Relaxed structures from a DFT study of Mo(CH3)Br3 adsorbed on Mo(110)

They can include metastable forms and reference structures, such as a clean host or a free molecule. Learned potentials proposed many of the starting structures, and made any amorphous part.

A slab (Br3CH3Mo65), relaxed in rev-vdW-DF2 with the first 32 atoms held:
72
Lattice="10.9074 0 0 -3.6358 10.2836 0 0 0 22.5" pbc="T T F"
Mo 0 0 6
Mo 2.727 0 6
Mo 5.454 0 6
Mo 8.181 0 6
Mo -0.909 2.571 6
Mo 1.818 2.571 6
Mo 4.545 2.571 6
Mo 7.272 2.571 6
Mo -1.818 5.142 6
Mo 0.909 5.142 6
Mo 3.636 5.142 6
Mo 6.363 5.142 6
Mo -2.727 7.713 6
Mo 0 7.713 6
Mo 2.727 7.713 6
Mo 5.454 7.713 6
Mo 0.909 1.285 8.226
Mo 3.636 1.285 8.226
Mo 6.363 1.285 8.226
Mo 9.089 1.285 8.226
Mo 0 3.856 8.226
Mo 2.727 3.856 8.226
Mo 5.454 3.856 8.226
Mo 8.181 3.856 8.226
Mo -0.909 6.427 8.226
Mo 1.818 6.427 8.226
Mo 4.545 6.427 8.226
Mo 7.272 6.427 8.226
Mo -1.818 8.998 8.226
Mo 0.909 8.998 8.226
Mo 3.636 8.998 8.226
Mo 6.363 8.998 8.226
Mo 3.645 5.152 10.45
Mo 5.446 7.697 10.447
Mo 2.72 0.008 10.466
Mo 5.439 0.015 10.478
Mo 1.842 2.574 10.468
Mo 4.555 2.587 10.454
Mo 7.286 2.564 10.464
Mo 9.988 2.582 10.456
Mo -1.812 5.126 10.456
Mo 0.91 5.139 10.475
Mo 6.369 5.136 10.471
Mo -0.008 7.712 10.473
Mo 2.721 7.717 10.457
Mo 8.177 7.695 10.455
Mo 4.546 10.278 10.474
Mo 7.263 10.26 10.457
Mo 0.88 1.302 12.562
Mo 6.41 1.274 12.609
Mo 2.772 3.848 12.638
Mo 8.203 3.843 12.616
Mo 5.458 3.86 12.575
Mo -0.873 6.411 12.644
Mo 1.849 6.429 12.587
Mo 4.549 6.425 12.601
Mo 7.257 6.427 12.579
Mo 0.942 8.937 12.627
Mo 3.596 8.983 12.596
Mo 6.368 8.957 12.639
Mo 3.652 1.304 12.748
Mo 9.041 1.301 12.653
Mo -0.056 3.917 12.658
Mo -1.86 9.015 12.652
H 4.859 1.645 14.492
Mo 2.112 0.423 14.611
Br 10.195 0.143 14.895
Br 1.355 3.096 14.862
Br -0.664 8.166 14.939
C 4.142 1.025 15.144
H 4.763 0.206 15.539
H 3.926 1.76 15.946

A slab (Br3CH3Mo65), relaxed in rev-vdW-DF2 with the first 32 atoms held:
72
Lattice="10.9074 0 0 -3.6358 10.2836 0 0 0 22.5" pbc="T T F"
Mo 0 0 6
Mo 2.727 0 6
Mo 5.454 0 6
Mo 8.181 0 6
Mo -0.909 2.571 6
Mo 1.818 2.571 6
Mo 4.545 2.571 6
Mo 7.272 2.571 6
Mo -1.818 5.142 6
Mo 0.909 5.142 6
Mo 3.636 5.142 6
Mo 6.363 5.142 6
Mo -2.727 7.713 6
Mo 0 7.713 6
Mo 2.727 7.713 6
Mo 5.454 7.713 6
Mo 0.909 1.285 8.226
Mo 3.636 1.285 8.226
Mo 6.363 1.285 8.226
Mo 9.089 1.285 8.226
Mo 0 3.856 8.226
Mo 2.727 3.856 8.226
Mo 5.454 3.856 8.226
Mo 8.181 3.856 8.226
Mo -0.909 6.427 8.226
Mo 1.818 6.427 8.226
Mo 4.545 6.427 8.226
Mo 7.272 6.427 8.226
Mo -1.818 8.998 8.226
Mo 0.909 8.998 8.226
Mo 3.636 8.998 8.226
Mo 6.363 8.998 8.226
Mo 4.575 2.611 10.425
Mo -1.795 5.147 10.449
Mo 3.646 5.156 10.448
Mo -0.912 10.268 10.445
Mo 7.263 10.259 10.45
Mo 8.177 -0.001 10.456
Mo -0.905 2.575 10.466
Mo 1.843 2.575 10.464
Mo 7.279 2.573 10.471
Mo 0.916 5.137 10.48
Mo 6.377 5.128 10.471
Mo -0.013 7.72 10.482
Mo 2.71 7.723 10.46
Mo 5.453 7.706 10.47
Mo 8.163 7.693 10.462
Mo 1.81 10.279 10.457
Mo 0.882 1.25 12.631
Mo 9.138 1.232 12.596
Mo 3.728 1.314 12.581
Mo 6.459 1.284 12.643
Mo 8.226 3.832 12.647
Mo 5.358 3.927 12.617
Mo -0.857 6.395 12.614
Mo 1.807 6.436 12.593
Mo 4.512 6.432 12.592
Mo 7.327 6.416 12.591
Mo 3.611 9.017 12.597
Mo 6.284 9.012 12.643
Mo 2.74 3.836 12.669
Mo -0.073 3.853 12.652
Mo -1.806 9.044 12.691
Mo 0.909 8.985 12.767
Mo 2.786 0.366 14.491
Br 6.68 3.02 14.725
Br 7.461 7.96 14.776
H 1.445 8.55 14.76
Br 1.332 2.787 14.867
C 0.592 9.185 15.171
H 0.001 8.477 15.778
H 1.122 9.908 15.83

A slab (Br3CH3Mo65), relaxed in rev-vdW-DF2 with the first 32 atoms held:
72
Lattice="10.9074 0 0 -3.6358 10.2836 0 0 0 22.5" pbc="T T F"
Mo 0 0 6
Mo 2.727 0 6
Mo 5.454 0 6
Mo 8.181 0 6
Mo -0.909 2.571 6
Mo 1.818 2.571 6
Mo 4.545 2.571 6
Mo 7.272 2.571 6
Mo -1.818 5.142 6
Mo 0.909 5.142 6
Mo 3.636 5.142 6
Mo 6.363 5.142 6
Mo -2.727 7.713 6
Mo 0 7.713 6
Mo 2.727 7.713 6
Mo 5.454 7.713 6
Mo 0.909 1.285 8.226
Mo 3.636 1.285 8.226
Mo 6.363 1.285 8.226
Mo 9.089 1.285 8.226
Mo 0 3.856 8.226
Mo 2.727 3.856 8.226
Mo 5.454 3.856 8.226
Mo 8.181 3.856 8.226
Mo -0.909 6.427 8.226
Mo 1.818 6.427 8.226
Mo 4.545 6.427 8.226
Mo 7.272 6.427 8.226
Mo -1.818 8.998 8.226
Mo 0.909 8.998 8.226
Mo 3.636 8.998 8.226
Mo 6.363 8.998 8.226
Mo 0.92 5.167 10.442
Mo 3.648 5.157 10.439
Mo 5.435 0.006 10.469
Mo 9.997 2.547 10.451
Mo 1.812 2.597 10.462
Mo 4.538 2.57 10.47
Mo 7.277 2.563 10.473
Mo -1.796 5.141 10.476
Mo 6.37 5.135 10.453
Mo -2.722 7.708 10.49
Mo -0.008 7.729 10.463
Mo 2.724 7.72 10.473
Mo 5.443 7.701 10.451
Mo -0.905 10.273 10.469
Mo 4.525 10.266 10.454
Mo 7.255 10.268 10.464
Mo 0.904 1.257 12.585
Mo 6.338 1.302 12.619
Mo 2.741 3.886 12.627
Mo 5.434 3.884 12.582
Mo 8.1 3.859 12.628
Mo 1.838 6.439 12.552
Mo 4.551 6.43 12.602
Mo 7.27 6.377 12.6
Mo 0.88 9.015 12.624
Mo 3.645 8.995 12.59
Mo 6.309 9.012 12.632
Mo 3.678 1.269 12.662
Mo 9.12 1.268 12.671
Mo 0.021 3.921 12.667
Mo -0.951 6.416 12.702
Mo -1.761 8.925 12.67
Mo -0.239 2.412 14.564
H -1.044 5.753 14.746
C -0.301 4.888 14.751
Br -3.211 9.798 14.837
Br 2.475 2.468 14.923
Br 8.048 2.296 14.968
H 0.647 5.261 15.166
H -0.818 4.325 15.578

A slab (Br3CH3Mo65), relaxed in rev-vdW-DF2 with the first 32 atoms held:
72
Lattice="10.9074 0 0 -3.6358 10.2836 0 0 0 22.5" pbc="T T F"
Mo 0 0 6
Mo 2.727 0 6
Mo 5.454 0 6
Mo 8.181 0 6
Mo -0.909 2.571 6
Mo 1.818 2.571 6
Mo 4.545 2.571 6
Mo 7.272 2.571 6
Mo -1.818 5.142 6
Mo 0.909 5.142 6
Mo 3.636 5.142 6
Mo 6.363 5.142 6
Mo -2.727 7.713 6
Mo 0 7.713 6
Mo 2.727 7.713 6
Mo 5.454 7.713 6
Mo 0.909 1.285 8.226
Mo 3.636 1.285 8.226
Mo 6.363 1.285 8.226
Mo 9.089 1.285 8.226
Mo 0 3.856 8.226
Mo 2.727 3.856 8.226
Mo 5.454 3.856 8.226
Mo 8.181 3.856 8.226
Mo -0.909 6.427 8.226
Mo 1.818 6.427 8.226
Mo 4.545 6.427 8.226
Mo 7.272 6.427 8.226
Mo -1.818 8.998 8.226
Mo 0.909 8.998 8.226
Mo 3.636 8.998 8.226
Mo 6.363 8.998 8.226
Mo 5.463 7.73 10.444
Mo 2.729 -0.001 10.483
Mo 5.446 0.014 10.458
Mo 8.175 0.006 10.473
Mo 1.795 2.565 10.471
Mo 4.553 2.56 10.459
Mo 7.257 2.579 10.465
Mo 9.987 2.555 10.456
Mo -1.801 5.132 10.478
Mo 0.922 5.122 10.455
Mo 6.359 5.147 10.471
Mo 3.643 5.167 10.458
Mo -2.725 7.71 10.453
Mo 0.009 7.714 10.471
Mo 2.731 7.732 10.455
Mo 7.261 10.274 10.454
Mo 0.857 1.303 12.637
Mo 6.339 1.305 12.617
Mo 9.091 1.29 12.587
Mo 2.748 3.834 12.564
Mo 8.138 3.865 12.6
Mo -0.938 6.449 12.58
Mo 1.851 6.432 12.647
Mo 7.293 6.444 12.59
Mo 4.555 6.462 12.634
Mo -1.832 8.975 12.589
Mo 3.651 9.002 12.568
Mo 6.366 9.002 12.6
Mo 3.699 1.22 12.663
Mo 5.501 3.84 12.658
Mo 0.859 9.003 12.681
Mo -0.003 3.853 12.764
H -1.185 3.647 14.547
Mo 1.59 4.814 14.604
Br 2.284 2.08 14.845
Br 4.391 5.029 14.914
C -0.461 4.311 15.142
Br 1.099 7.448 15.06
H -1.074 5.16 15.48
H -0.238 3.645 16.003

A slab (Br3CH3Mo65), relaxed in rev-vdW-DF2 with the first 32 atoms held:
72
Lattice="10.9074 0 0 -3.6358 10.2836 0 0 0 22.5" pbc="T T F"
Mo 0 0 6
Mo 2.727 0 6
Mo 5.454 0 6
Mo 8.181 0 6
Mo -0.909 2.571 6
Mo 1.818 2.571 6
Mo 4.545 2.571 6
Mo 7.272 2.571 6
Mo -1.818 5.142 6
Mo 0.909 5.142 6
Mo 3.636 5.142 6
Mo 6.363 5.142 6
Mo -2.727 7.713 6
Mo 0 7.713 6
Mo 2.727 7.713 6
Mo 5.454 7.713 6
Mo 0.909 1.285 8.226
Mo 3.636 1.285 8.226
Mo 6.363 1.285 8.226
Mo 9.089 1.285 8.226
Mo 0 3.856 8.226
Mo 2.727 3.856 8.226
Mo 5.454 3.856 8.226
Mo 8.181 3.856 8.226
Mo -0.909 6.427 8.226
Mo 1.818 6.427 8.226
Mo 4.545 6.427 8.226
Mo 7.272 6.427 8.226
Mo -1.818 8.998 8.226
Mo 0.909 8.998 8.226
Mo 3.636 8.998 8.226
Mo 6.363 8.998 8.226
Mo 2.722 0.014 10.446
Mo 7.274 10.271 10.446
Mo 5.455 0.006 10.467
Mo 1.826 2.563 10.457
Mo 4.545 2.58 10.46
Mo 7.264 2.572 10.458
Mo 9.993 2.558 10.453
Mo 6.369 5.133 10.474
Mo 9.088 5.12 10.467
Mo 0.91 5.162 10.475
Mo 3.628 5.157 10.479
Mo 0.01 7.722 10.452
Mo 2.736 7.715 10.454
Mo 5.455 7.706 10.461
Mo 8.173 7.719 10.463
Mo 4.543 10.277 10.47
Mo 0.956 1.243 12.629
Mo 3.686 1.26 12.608
Mo 6.353 1.28 12.596
Mo 9.08 1.274 12.573
Mo 0.001 3.844 12.591
Mo 2.8 3.796 12.618
Mo 5.457 3.849 12.617
Mo 4.538 6.437 12.606
Mo -0.909 6.46 12.609
Mo 7.223 6.487 12.618
Mo 0.923 9.003 12.558
Mo 3.635 8.985 12.604
Mo 6.313 9.024 12.61
Mo -1.867 9.055 12.635
Mo 8.144 3.849 12.713
Mo 1.816 6.433 12.773
Mo -0.297 5.219 14.62
H 2.47 6.638 14.725
Br 1.287 2.963 14.817
Br -2.06 7.353 14.855
C 1.453 6.404 15.206
Br 8.554 3.728 15.334
H 1.135 7.37 15.631
H 1.789 5.741 16.03
